Relaxed structures from a DFT study of an adlayer of PF3 on Pt(111)

They can include metastable forms and reference structures, such as a clean host or a free molecule. Learned potentials proposed many of the starting structures, and made any amorphous part.

A slab (F24P8Pt76), relaxed in rev-vdW-DF2 with the first 38 atoms held:
108
Lattice="12.1874 0 0 -6.0937 10.5546 0 0 0 25" pbc="T T F"
Pt 0 0 6
Pt 4.811 0.555 6
Pt 9.622 1.111 6
Pt 2.245 1.667 6
Pt 7.056 2.222 6
Pt -0.321 2.777 6
Pt 4.49 3.333 6
Pt 9.301 3.889 6
Pt 1.924 4.444 6
Pt 6.735 5 6
Pt -0.641 5.555 6
Pt 4.169 6.111 6
Pt -3.207 6.666 6
Pt 1.604 7.222 6
Pt 6.414 7.777 6
Pt -0.962 8.333 6
Pt 3.849 8.888 6
Pt -3.528 9.444 6
Pt 1.283 9.999 6
Pt 3.207 0.37 8.283
Pt 8.018 0.926 8.283
Pt 0.641 1.481 8.283
Pt 5.452 2.037 8.283
Pt 10.263 2.592 8.283
Pt 2.886 3.148 8.283
Pt 7.697 3.703 8.283
Pt 0.321 4.259 8.283
Pt 5.132 4.814 8.283
Pt -2.245 5.37 8.283
Pt 2.566 5.925 8.283
Pt 7.377 6.481 8.283
Pt 0 7.036 8.283
Pt 4.811 7.592 8.283
Pt -2.566 8.147 8.283
Pt 2.245 8.703 8.283
Pt -5.132 9.258 8.283
Pt -0.321 9.814 8.283
Pt 4.49 10.369 8.283
Pt 3.831 1.832 10.537
Pt -1.277 4.059 10.505
Pt 3.54 4.633 10.55
Pt 0.956 5.721 10.537
Pt 5.751 6.299 10.535
Pt -1.592 6.842 10.538
Pt 3.208 7.385 10.536
Pt -4.188 7.965 10.539
Pt -1.919 9.629 10.512
Pt 11.236 1.273 10.557
Pt 8.643 2.427 10.577
Pt 1.327 2.959 10.62
Pt 6.127 3.491 10.573
Pt 8.344 5.209 10.556
Pt 0.646 8.543 10.6
Pt 5.48 9.09 10.582
Pt 2.852 10.163 10.552
Pt 1.58 0.22 10.664
Pt 6.482 0.755 10.668
Pt 9.582 1.086 12.74
Pt 4.841 0.571 12.754
Pt -0.333 2.766 12.803
Pt 4.515 3.318 12.757
Pt 9.315 3.915 12.845
Pt 6.74 5.015 12.832
Pt 1.583 7.2 12.837
Pt 3.831 8.887 12.758
Pt -3.517 9.444 12.815
Pt 1.954 4.476 12.935
Pt -0.648 5.514 12.883
Pt -3.202 6.688 12.89
Pt 6.383 7.733 12.92
Pt -0.971 8.292 12.852
Pt 4.171 6.105 12.994
Pt 2.261 1.704 13.104
Pt 6.082 10.511 13.095
Pt 7.069 2.265 13.226
Pt 1.263 9.936 13.235
P -1.243 3.908 14.664
P -2.594 8.334 14.671
P 2.321 6.032 14.754
P 6.037 6.195 14.754
P 2.699 1.697 15.23
P 5.648 10.534 15.222
P 7.342 2.607 15.373
F 10.25 2.648 15.379
F -1.893 9.589 15.384
P 1.018 9.613 15.387
F 0.075 3.763 15.536
F 5.511 4.904 15.543
F 2.85 7.328 15.532
F 4.204 1.746 15.596
F 0.958 5.985 15.562
F 7.404 6.244 15.553
F -1.94 7.285 15.648
F -3.908 8.47 15.551
F 4.144 10.496 15.595
F -1.895 4.948 15.652
F 3.066 5.029 15.729
F 5.297 7.202 15.728
F 8.045 3.904 15.839
F 0.31 8.321 15.859
F 6.216 0.099 16.133
F 2.302 0.449 16.079
F -0.041 1.23 16.063
F 8.239 1.572 16.124
F 2.191 2.771 16.222
F 6.154 9.463 16.217
F 6.188 2.648 16.412
F 2.172 9.573 16.427

A slab (F24P8Pt76), relaxed in rev-vdW-DF2 with the first 38 atoms held:
108
Lattice="12.1874 0 0 -6.0937 10.5546 0 0 0 25" pbc="T T F"
Pt 0 0 6
Pt 4.811 0.555 6
Pt 9.622 1.111 6
Pt 2.245 1.667 6
Pt 7.056 2.222 6
Pt -0.321 2.777 6
Pt 4.49 3.333 6
Pt 9.301 3.889 6
Pt 1.924 4.444 6
Pt 6.735 5 6
Pt -0.641 5.555 6
Pt 4.169 6.111 6
Pt -3.207 6.666 6
Pt 1.604 7.222 6
Pt 6.414 7.777 6
Pt -0.962 8.333 6
Pt 3.849 8.888 6
Pt -3.528 9.444 6
Pt 1.283 9.999 6
Pt 3.207 0.37 8.283
Pt 8.018 0.926 8.283
Pt 0.641 1.481 8.283
Pt 5.452 2.037 8.283
Pt 10.263 2.592 8.283
Pt 2.886 3.148 8.283
Pt 7.697 3.703 8.283
Pt 0.321 4.259 8.283
Pt 5.132 4.814 8.283
Pt -2.245 5.37 8.283
Pt 2.566 5.925 8.283
Pt 7.377 6.481 8.283
Pt 0 7.036 8.283
Pt 4.811 7.592 8.283
Pt -2.566 8.147 8.283
Pt 2.245 8.703 8.283
Pt -5.132 9.258 8.283
Pt -0.321 9.814 8.283
Pt 4.49 10.369 8.283
Pt 6.416 0.755 10.521
Pt 3.814 1.869 10.532
Pt 6.115 3.484 10.537
Pt 8.358 5.181 10.489
Pt 5.74 6.305 10.522
Pt -1.588 6.827 10.51
Pt 0.685 8.475 10.529
Pt 5.43 9.071 10.529
Pt -1.97 9.615 10.549
Pt 2.91 10.159 10.518
Pt 1.633 0.194 10.626
Pt 11.212 1.319 10.575
Pt 8.65 2.36 10.608
Pt 1.273 2.925 10.627
Pt -1.234 4.058 10.569
Pt 3.533 4.667 10.559
Pt 0.955 5.752 10.615
Pt -4.16 7.97 10.559
Pt 3.208 7.373 10.736
Pt 4.834 0.536 12.736
Pt 6.779 5.011 12.702
Pt -0.926 8.379 12.725
Pt 1.234 10.002 12.709
Pt 4.502 3.343 12.758
Pt 9.294 3.878 12.754
Pt 1.95 4.466 12.785
Pt -3.168 6.646 12.846
Pt 6.436 7.774 12.771
Pt 6.094 10.53 12.757
Pt 9.594 1.083 12.952
Pt -0.341 2.78 13.039
Pt -0.63 5.589 12.958
Pt 3.833 8.93 12.98
Pt 2.283 1.675 13.061
Pt 7.042 2.253 13.092
Pt -3.528 9.396 13.088
Pt 4.264 6.117 13.166
Pt 1.641 7.22 13.155
P -1.884 6.108 14.777
P 3.358 10.376 14.831
P 2.918 1.929 15.111
P 6.855 2.445 15.243
P -0.509 2.729 15.187
P 5.124 6.147 15.168
P -3.998 9.083 15.187
P 1.653 7.079 15.318
F -1.801 7.565 15.415
F 1.981 9.758 15.357
F 6.528 5.525 15.484
F 4.229 1.202 15.562
F -3.088 5.479 15.584
F 3.142 3.354 15.693
F -5.278 9.781 15.73
F 9.252 1.065 15.848
F 5.625 3.232 15.801
F -4.278 7.683 15.808
F 4.367 9.712 15.837
F -0.421 1.351 15.9
F -1.778 3.265 15.893
F -0.848 5.573 15.893
F 1.663 5.651 15.932
F 5.372 7.508 15.879
F 0.56 3.464 16.049
F 6.693 1.181 16.142
F 7.927 3.218 16.058
F 2.884 7.601 16.133
F 0.561 7.768 16.189
F 2.054 1.4 16.309
F 4.343 5.453 16.334
F -2.986 9.578 16.275

A slab (F24P8Pt76), relaxed in rev-vdW-DF2 with the first 38 atoms held:
108
Lattice="12.1874 0 0 -6.0937 10.5546 0 0 0 25" pbc="T T F"
Pt 0 0 6
Pt 4.811 0.555 6
Pt 9.622 1.111 6
Pt 2.245 1.667 6
Pt 7.056 2.222 6
Pt -0.321 2.777 6
Pt 4.49 3.333 6
Pt 9.301 3.889 6
Pt 1.924 4.444 6
Pt 6.735 5 6
Pt -0.641 5.555 6
Pt 4.169 6.111 6
Pt -3.207 6.666 6
Pt 1.604 7.222 6
Pt 6.414 7.777 6
Pt -0.962 8.333 6
Pt 3.849 8.888 6
Pt -3.528 9.444 6
Pt 1.283 9.999 6
Pt 3.207 0.37 8.283
Pt 8.018 0.926 8.283
Pt 0.641 1.481 8.283
Pt 5.452 2.037 8.283
Pt 10.263 2.592 8.283
Pt 2.886 3.148 8.283
Pt 7.697 3.703 8.283
Pt 0.321 4.259 8.283
Pt 5.132 4.814 8.283
Pt -2.245 5.37 8.283
Pt 2.566 5.925 8.283
Pt 7.377 6.481 8.283
Pt 0 7.036 8.283
Pt 4.811 7.592 8.283
Pt -2.566 8.147 8.283
Pt 2.245 8.703 8.283
Pt -5.132 9.258 8.283
Pt -0.321 9.814 8.283
Pt 4.49 10.369 8.283
Pt 3.811 1.835 10.525
Pt 8.674 2.432 10.539
Pt 6.114 3.538 10.531
Pt -1.299 4.072 10.534
Pt 3.528 4.647 10.502
Pt 5.797 6.282 10.538
Pt -1.59 6.863 10.543
Pt -4.169 7.973 10.538
Pt -1.912 9.616 10.518
Pt 6.454 0.729 10.567
Pt 11.242 1.27 10.564
Pt 1.282 2.931 10.575
Pt 8.344 5.189 10.604
Pt 0.945 5.782 10.559
Pt 3.184 7.393 10.566
Pt 5.475 9.084 10.565
Pt 2.852 10.174 10.551
Pt 1.588 0.206 10.693
Pt 0.682 8.528 10.752
Pt 4.837 0.599 12.72
Pt 9.608 1.084 12.748
Pt 4.48 3.341 12.726
Pt 1.947 4.452 12.723
Pt 3.816 8.896 12.75
Pt 7.04 2.246 12.84
Pt -0.354 2.788 12.842
Pt 4.185 6.107 12.849
Pt -3.198 6.694 12.844
Pt -0.66 5.529 12.854
Pt 6.411 7.744 12.853
Pt -0.979 8.331 12.919
Pt -3.511 9.451 12.867
Pt 9.281 3.889 13.024
Pt 6.736 5.007 13.062
Pt 6.099 10.531 13.083
Pt 2.264 1.701 13.151
Pt 1.582 7.193 13.169
Pt 1.264 10.029 13.258
P -1.128 4.076 14.71
P 5.654 6.497 14.737
P -2.447 8.558 14.745
P 7.566 3.448 14.797
P 11.848 0.018 15.217
P 2.729 1.871 15.279
P 1.78 6.707 15.282
F 0.3 4.112 15.419
F 4.825 7.697 15.411
F -1.847 9.872 15.42
P 1.02 10.214 15.427
F 8.265 2.2 15.522
F 4.223 2.049 15.62
F -1.658 2.903 15.64
F 6.215 3.291 15.594
F -1.728 5.197 15.642
F -3.75 8.533 15.639
F 2.543 5.42 15.689
F 4.984 5.393 15.666
F 6.897 6.671 15.697
F -1.723 7.546 15.71
F 4.274 10.505 15.657
F 8.145 4.5 15.822
F 6.197 0.769 15.993
F 0.071 1.304 15.999
F 0.337 8.991 16.115
F 2.412 0.661 16.216
F 2.195 2.982 16.22
F 0.526 6.509 16.169
F 2.534 7.722 16.198
F 6.34 9.545 16.216
F 2.162 10.355 16.47

A slab (F24P8Pt76), relaxed in rev-vdW-DF2 with the first 38 atoms held:
108
Lattice="12.1874 0 0 -6.0937 10.5546 0 0 0 25" pbc="T T F"
Pt 0 0 6
Pt 4.811 0.555 6
Pt 9.622 1.111 6
Pt 2.245 1.667 6
Pt 7.056 2.222 6
Pt -0.321 2.777 6
Pt 4.49 3.333 6
Pt 9.301 3.889 6
Pt 1.924 4.444 6
Pt 6.735 5 6
Pt -0.641 5.555 6
Pt 4.169 6.111 6
Pt -3.207 6.666 6
Pt 1.604 7.222 6
Pt 6.414 7.777 6
Pt -0.962 8.333 6
Pt 3.849 8.888 6
Pt -3.528 9.444 6
Pt 1.283 9.999 6
Pt 3.207 0.37 8.283
Pt 8.018 0.926 8.283
Pt 0.641 1.481 8.283
Pt 5.452 2.037 8.283
Pt 10.263 2.592 8.283
Pt 2.886 3.148 8.283
Pt 7.697 3.703 8.283
Pt 0.321 4.259 8.283
Pt 5.132 4.814 8.283
Pt -2.245 5.37 8.283
Pt 2.566 5.925 8.283
Pt 7.377 6.481 8.283
Pt 0 7.036 8.283
Pt 4.811 7.592 8.283
Pt -2.566 8.147 8.283
Pt 2.245 8.703 8.283
Pt -5.132 9.258 8.283
Pt -0.321 9.814 8.283
Pt 4.49 10.369 8.283
Pt 6.431 0.782 10.544
Pt 3.824 1.851 10.509
Pt 3.522 4.61 10.491
Pt 8.352 5.202 10.529
Pt 5.802 6.316 10.52
Pt -1.635 6.841 10.517
Pt 3.174 7.402 10.536
Pt 0.661 8.504 10.525
Pt -1.979 9.611 10.527
Pt 2.921 10.202 10.53
Pt 1.622 0.186 10.616
Pt 11.203 1.321 10.62
Pt 8.659 2.376 10.632
Pt 1.252 2.928 10.572
Pt 6.105 3.503 10.563
Pt -1.253 4.069 10.577
Pt 0.931 5.769 10.605
Pt 5.488 9.048 10.563
Pt -4.194 7.98 10.735
Pt 4.842 0.51 12.723
Pt 4.162 6.074 12.701
Pt -0.931 8.386 12.708
Pt 1.262 9.999 12.735
Pt 4.464 3.315 12.847
Pt 9.287 3.91 12.762
Pt 1.928 4.465 12.753
Pt 6.727 4.99 12.776
Pt 3.854 8.883 12.761
Pt 6.104 10.534 12.784
Pt -0.642 5.604 12.943
Pt 2.278 1.647 12.958
Pt -0.301 2.804 13.038
Pt -3.154 6.664 12.978
Pt 9.616 1.088 13.061
Pt 7.027 2.256 13.094
Pt 1.644 7.23 13.095
Pt 6.375 7.701 13.162
Pt -3.544 9.418 13.15
P 3.359 2.465 14.777
P -1.664 6.346 14.827
P 9.527 0.388 15.104
P 6.989 2.803 15.198
P -0.259 2.962 15.187
P 5.982 6.928 15.162
P 1.908 7.278 15.246
P -3.667 9.471 15.314
F 4.579 1.665 15.415
F -1.505 7.847 15.356
F 4.742 6.02 15.477
F 3.414 3.821 15.586
F 2.147 10.171 15.555
F 8.234 3.561 15.742
F 4.557 10.037 15.688
F 5.918 3.745 15.823
F -2.738 5.802 15.839
F -0.482 5.892 15.837
F 3.207 7.948 15.804
F 2.376 1.833 15.89
F -1.495 3.571 15.905
F 0.841 3.79 15.895
F 7.038 6.031 15.87
F -4.908 10.174 15.931
F -0.156 1.666 16.045
F 2.043 5.963 16.06
F 0.897 8.05 16.149
F -3.828 8.142 16.127
F -2.524 10.071 16.185
F 9.5 1.399 16.305
F 6.913 1.674 16.281
F 5.771 7.946 16.333

A slab (F27P9Pt76), relaxed in rev-vdW-DF2 with the first 38 atoms held:
112
Lattice="12.1874 0 0 -6.0937 10.5546 0 0 0 25" pbc="T T F"
Pt 0 0 6
Pt 4.811 0.555 6
Pt 9.622 1.111 6
Pt 2.245 1.667 6
Pt 7.056 2.222 6
Pt -0.321 2.777 6
Pt 4.49 3.333 6
Pt 9.301 3.889 6
Pt 1.924 4.444 6
Pt 6.735 5 6
Pt -0.641 5.555 6
Pt 4.169 6.111 6
Pt -3.207 6.666 6
Pt 1.604 7.222 6
Pt 6.414 7.777 6
Pt -0.962 8.333 6
Pt 3.849 8.888 6
Pt -3.528 9.444 6
Pt 1.283 9.999 6
Pt 3.207 0.37 8.283
Pt 8.018 0.926 8.283
Pt 0.641 1.481 8.283
Pt 5.452 2.037 8.283
Pt 10.263 2.592 8.283
Pt 2.886 3.148 8.283
Pt 7.697 3.703 8.283
Pt 0.321 4.259 8.283
Pt 5.132 4.814 8.283
Pt -2.245 5.37 8.283
Pt 2.566 5.925 8.283
Pt 7.377 6.481 8.283
Pt 0 7.036 8.283
Pt 4.811 7.592 8.283
Pt -2.566 8.147 8.283
Pt 2.245 8.703 8.283
Pt -5.132 9.258 8.283
Pt -0.321 9.814 8.283
Pt 4.49 10.369 8.283
Pt 11.266 1.27 10.497
Pt 3.822 1.813 10.526
Pt 8.618 2.423 10.547
Pt -1.252 4.034 10.516
Pt 3.495 4.659 10.536
Pt 8.341 5.214 10.53
Pt 5.789 6.323 10.512
Pt 3.215 7.454 10.548
Pt 0.594 8.521 10.529
Pt 2.897 10.164 10.515
Pt 1.655 0.154 10.637
Pt 6.381 0.781 10.562
Pt 1.36 2.937 10.62
Pt 6.114 3.511 10.56
Pt 0.963 5.686 10.589
Pt -1.592 6.859 10.571
Pt 5.461 9.075 10.636
Pt -4.157 7.988 10.656
Pt -1.949 9.58 10.717
Pt 9.607 1.145 12.682
Pt 4.474 3.371 12.674
Pt 1.606 7.248 12.736
Pt 1.283 10.069 12.71
Pt -0.257 2.74 12.8
Pt 9.336 3.865 12.79
Pt 6.696 5.005 12.836
Pt 4.146 6.146 12.786
Pt 4.843 0.65 12.876
Pt -0.618 5.524 12.853
Pt -3.178 6.597 12.889
Pt -6.076 10.535 12.883
Pt 6.38 7.73 12.954
Pt 2.308 1.645 13.143
Pt -0.947 8.4 13.074
Pt 3.811 8.959 13.115
Pt 7.123 2.291 13.247
Pt 1.937 4.506 13.213
Pt -3.594 9.291 13.387
P 5.6 6.142 14.636
P 0.159 1.442 14.692
P -2.062 5.04 14.65
P 3.811 1.276 14.873
P -0.277 8.394 15.144
F 10.894 1.415 15.323
F 4.879 4.902 15.342
P 3.561 9.336 15.268
P 7.346 2.434 15.435
F 4.674 2.511 15.35
F -1.36 3.858 15.425
P 2.023 4.776 15.401
F 8.862 0.094 15.538
F 8.811 4.951 15.528
P -3.943 8.778 15.517
F 0.639 9.599 15.497
F -1.424 6.126 15.635
F 4.827 7.197 15.579
F 0.702 7.28 15.586
F 4.604 0.165 15.694
F 0.704 0.345 15.72
F 0.681 2.584 15.673
F 6.806 6.105 15.652
F 2.726 6.075 15.857
F 8.779 2.473 16.025
F -3.345 7.427 15.972
F 6.811 8.539 16.036
F 2.815 1.42 16.093
F 6.767 3.633 16.227
F 2.757 8.431 16.241
F 4.728 9.624 16.243
F 2.792 3.819 16.349
F 0.742 4.928 16.265
F 6.771 1.317 16.357
F -1.123 8.429 16.453
F -3.445 9.606 16.741

A slab (F27P9Pt76), relaxed in rev-vdW-DF2 with the first 38 atoms held:
112
Lattice="12.1874 0 0 -6.0937 10.5546 0 0 0 25" pbc="T T F"
Pt 0 0 6
Pt 4.811 0.555 6
Pt 9.622 1.111 6
Pt 2.245 1.667 6
Pt 7.056 2.222 6
Pt -0.321 2.777 6
Pt 4.49 3.333 6
Pt 9.301 3.889 6
Pt 1.924 4.444 6
Pt 6.735 5 6
Pt -0.641 5.555 6
Pt 4.169 6.111 6
Pt -3.207 6.666 6
Pt 1.604 7.222 6
Pt 6.414 7.777 6
Pt -0.962 8.333 6
Pt 3.849 8.888 6
Pt -3.528 9.444 6
Pt 1.283 9.999 6
Pt 3.207 0.37 8.283
Pt 8.018 0.926 8.283
Pt 0.641 1.481 8.283
Pt 5.452 2.037 8.283
Pt 10.263 2.592 8.283
Pt 2.886 3.148 8.283
Pt 7.697 3.703 8.283
Pt 0.321 4.259 8.283
Pt 5.132 4.814 8.283
Pt -2.245 5.37 8.283
Pt 2.566 5.925 8.283
Pt 7.377 6.481 8.283
Pt 0 7.036 8.283
Pt 4.811 7.592 8.283
Pt -2.566 8.147 8.283
Pt 2.245 8.703 8.283
Pt -5.132 9.258 8.283
Pt -0.321 9.814 8.283
Pt 4.49 10.369 8.283
Pt 1.625 0.215 10.524
Pt 6.451 0.757 10.524
Pt 3.528 4.621 10.489
Pt 0.956 5.754 10.527
Pt -1.634 6.869 10.526
Pt -4.209 7.946 10.534
Pt 5.465 9.047 10.533
Pt -1.88 9.6 10.531
Pt 2.911 10.222 10.521
Pt 11.193 1.355 10.608
Pt 3.829 1.857 10.557
Pt 1.258 2.923 10.582
Pt 6.124 3.479 10.569
Pt -1.33 4.052 10.583
Pt 8.32 5.123 10.579
Pt 5.788 6.297 10.553
Pt 3.16 7.391 10.551
Pt 0.625 8.45 10.636
Pt 8.66 2.406 10.834
Pt 4.829 0.527 12.749
Pt 1.885 4.465 12.703
Pt -0.669 5.597 12.699
Pt 3.84 8.863 12.725
Pt -3.52 9.434 12.716
Pt 1.278 9.938 12.724
Pt -6.067 10.546 12.701
Pt 4.456 3.332 12.803
Pt 4.163 6.135 12.79
Pt -3.24 6.662 12.754
Pt 6.671 5.006 12.898
Pt -0.327 2.805 13.011
Pt 9.634 1.079 13.092
Pt 2.296 1.626 13.086
Pt 7.012 2.14 13.129
Pt 6.424 7.813 13.081
Pt -1 8.332 13.101
Pt 9.193 3.92 13.196
Pt 1.642 7.197 13.231
P 4.894 4.793 14.571
P -0.011 3.45 15.034
P 10.078 0.428 15.094
P 2.624 1.392 15.23
P 6.782 1.563 15.206
P 6.645 8.107 15.237
P -1.236 8.324 15.247
P 8.94 4.55 15.255
F 3.479 4.768 15.325
P 2.011 7.145 15.377
F 7.44 0.175 15.533
F 11.571 0.282 15.507
F -0.55 4.842 15.487
F 3.417 0.125 15.639
F 1.426 3.664 15.592
F 5.462 3.669 15.579
F 5.448 5.924 15.575
F -4.749 9.407 15.562
F 3.498 9.595 15.59
F -2.688 5.939 15.661
F 7.544 4.736 15.886
F 3.47 7.19 15.879
F -2.64 8.306 15.897
F 5.462 1.288 15.958
F 3.398 2.416 16.102
F -0.65 7.139 16.077
F -0.647 9.448 16.14
F 7.446 7.161 16.173
F 5.489 8.371 16.246
F 1.461 1.196 16.257
F -0.525 2.654 16.276
F 1.523 6.008 16.328
F 1.51 8.34 16.255
F 9.633 1.221 16.364
F 7.458 2.346 16.376
F 9.538 3.757 16.464

A slab (F27P9Pt76), relaxed in rev-vdW-DF2 with the first 38 atoms held:
112
Lattice="12.1874 0 0 -6.0937 10.5546 0 0 0 25" pbc="T T F"
Pt 0 0 6
Pt 4.811 0.555 6
Pt 9.622 1.111 6
Pt 2.245 1.667 6
Pt 7.056 2.222 6
Pt -0.321 2.777 6
Pt 4.49 3.333 6
Pt 9.301 3.889 6
Pt 1.924 4.444 6
Pt 6.735 5 6
Pt -0.641 5.555 6
Pt 4.169 6.111 6
Pt -3.207 6.666 6
Pt 1.604 7.222 6
Pt 6.414 7.777 6
Pt -0.962 8.333 6
Pt 3.849 8.888 6
Pt -3.528 9.444 6
Pt 1.283 9.999 6
Pt 3.207 0.37 8.283
Pt 8.018 0.926 8.283
Pt 0.641 1.481 8.283
Pt 5.452 2.037 8.283
Pt 10.263 2.592 8.283
Pt 2.886 3.148 8.283
Pt 7.697 3.703 8.283
Pt 0.321 4.259 8.283
Pt 5.132 4.814 8.283
Pt -2.245 5.37 8.283
Pt 2.566 5.925 8.283
Pt 7.377 6.481 8.283
Pt 0 7.036 8.283
Pt 4.811 7.592 8.283
Pt -2.566 8.147 8.283
Pt 2.245 8.703 8.283
Pt -5.132 9.258 8.283
Pt -0.321 9.814 8.283
Pt 4.49 10.369 8.283
Pt 6.4 0.784 10.546
Pt 11.274 1.296 10.529
Pt 3.837 1.83 10.487
Pt 3.469 4.646 10.521
Pt 8.352 5.201 10.543
Pt 5.788 6.296 10.504
Pt 3.187 7.451 10.546
Pt 0.589 8.524 10.534
Pt 2.906 10.18 10.516
Pt 1.665 0.147 10.579
Pt 8.631 2.423 10.571
Pt 6.135 3.519 10.553
Pt -1.25 4.027 10.561
Pt 0.942 5.693 10.588
Pt -1.591 6.851 10.581
Pt 5.443 9.034 10.561
Pt 1.293 2.95 10.715
Pt -4.147 7.969 10.653
Pt -1.946 9.578 10.718
Pt 4.504 3.381 12.648
Pt 9.65 1.142 12.723
Pt 1.29 10.073 12.704
Pt 6.131 10.447 12.72
Pt 9.354 3.845 12.826
Pt 4.135 6.142 12.752
Pt 1.586 7.233 12.753
Pt 4.897 0.648 12.854
Pt 2.369 1.622 12.927
Pt 6.689 5.01 12.867
Pt -0.618 5.513 12.884
Pt -3.174 6.587 12.914
Pt 6.378 7.717 12.918
Pt -0.198 2.615 13.091
Pt -0.938 8.405 13.084
Pt 3.79 8.952 13.073
Pt 1.939 4.475 13.189
Pt 7.134 2.3 13.261
Pt -3.588 9.293 13.368
P -2.189 5.165 14.639
P 5.546 6.208 14.628
P 3.711 1.322 14.748
P -0.228 1.938 15.169
P -0.364 8.47 15.18
P 3.481 9.402 15.199
F 4.525 2.579 15.27
P 2.008 4.865 15.338
F 4.785 4.989 15.335
F 8.771 0.171 15.428
F 0.431 0.536 15.401
P 7.207 2.502 15.452
F -1.484 4.017 15.536
F 8.683 5.039 15.518
F 4.747 7.285 15.532
P -4.017 8.869 15.493
F 0.519 9.699 15.527
F -1.569 6.27 15.622
F 4.432 0.274 15.699
F 6.705 6.196 15.697
F 0.583 7.385 15.741
F 2.658 6.182 15.811
F 2.584 1.53 15.852
F 10.649 1.612 15.915
F 6.682 8.711 15.87
F 8.593 2.592 16.134
F 0.668 5.025 16.103
F -3.507 7.547 16.112
F 6.575 3.703 16.2
F 2.66 8.524 16.181
F 4.617 9.714 16.209
F 6.613 1.387 16.364
F 0.469 2.651 16.365
F 2.711 3.928 16.36
F -1.289 8.564 16.433
F -3.648 9.784 16.706

A slab (F27P9Pt76), relaxed in rev-vdW-DF2 with the first 38 atoms held:
112
Lattice="12.1874 0 0 -6.0937 10.5546 0 0 0 25" pbc="T T F"
Pt 0 0 6
Pt 4.811 0.555 6
Pt 9.622 1.111 6
Pt 2.245 1.667 6
Pt 7.056 2.222 6
Pt -0.321 2.777 6
Pt 4.49 3.333 6
Pt 9.301 3.889 6
Pt 1.924 4.444 6
Pt 6.735 5 6
Pt -0.641 5.555 6
Pt 4.169 6.111 6
Pt -3.207 6.666 6
Pt 1.604 7.222 6
Pt 6.414 7.777 6
Pt -0.962 8.333 6
Pt 3.849 8.888 6
Pt -3.528 9.444 6
Pt 1.283 9.999 6
Pt 3.207 0.37 8.283
Pt 8.018 0.926 8.283
Pt 0.641 1.481 8.283
Pt 5.452 2.037 8.283
Pt 10.263 2.592 8.283
Pt 2.886 3.148 8.283
Pt 7.697 3.703 8.283
Pt 0.321 4.259 8.283
Pt 5.132 4.814 8.283
Pt -2.245 5.37 8.283
Pt 2.566 5.925 8.283
Pt 7.377 6.481 8.283
Pt 0 7.036 8.283
Pt 4.811 7.592 8.283
Pt -2.566 8.147 8.283
Pt 2.245 8.703 8.283
Pt -5.132 9.258 8.283
Pt -0.321 9.814 8.283
Pt 4.49 10.369 8.283
Pt 1.637 0.213 10.54
Pt 6.44 0.767 10.527
Pt 11.181 1.327 10.542
Pt 1.282 2.922 10.521
Pt 3.546 4.627 10.47
Pt 5.803 6.308 10.548
Pt 3.153 7.399 10.539
Pt -4.186 7.947 10.539
Pt 5.47 9.051 10.539
Pt -1.878 9.58 10.529
Pt 2.894 10.228 10.521
Pt 3.834 1.851 10.581
Pt 6.125 3.493 10.573
Pt -1.341 4.082 10.56
Pt 8.321 5.13 10.602
Pt 0.936 5.754 10.557
Pt -1.593 6.829 10.627
Pt 0.624 8.456 10.64
Pt 8.663 2.426 10.846
Pt 1.944 4.437 12.646
Pt 0.019 0.029 12.714
Pt 3.83 8.89 12.724
Pt -3.508 9.45 12.737
Pt 1.272 9.961 12.727
Pt 4.819 0.511 12.758
Pt -0.302 2.757 12.783
Pt 4.458 3.341 12.822
Pt 4.162 6.17 12.756
Pt -3.255 6.667 12.77
Pt 6.658 5.038 12.917
Pt -0.638 5.482 12.949
Pt 9.632 1.115 13.086
Pt 6.997 2.178 13.111
Pt 6.421 7.856 13.078
Pt -0.993 8.29 13.117
Pt 2.295 1.625 13.175
Pt 1.636 7.201 13.183
Pt 9.165 3.941 13.331
P 4.798 4.874 14.57
P -0.284 3.991 14.695
P 9.977 0.538 15.131
P 6.641 1.641 15.173
P 6.55 8.206 15.235
P -1.338 8.42 15.245
F 1.189 3.891 15.271
F 3.358 4.892 15.276
P 1.92 7.213 15.344
P 2.409 1.565 15.369
P 8.829 4.602 15.398
F 7.258 0.258 15.559
F 11.423 0.349 15.639
F -0.868 2.799 15.594
F 5.315 3.772 15.616
F 5.343 6.024 15.557
F -4.906 9.541 15.566
F 3.329 9.719 15.598
F -2.86 6.034 15.725
F -2.813 8.447 15.706
F 5.233 1.4 15.761
F 7.397 4.805 15.939
F -0.712 5 15.852
F 3.343 7.304 15.929
F 3.122 0.329 15.987
F 1.333 8.44 16.115
F -0.855 9.61 16.116
F 3.157 2.65 16.192
F -0.852 7.315 16.226
F 7.322 7.298 16.234
F 5.339 8.457 16.172
F 1.154 1.517 16.29
F 1.399 6.121 16.319
F 9.454 1.358 16.351
F 7.222 2.408 16.404
F 9.362 3.878 16.676
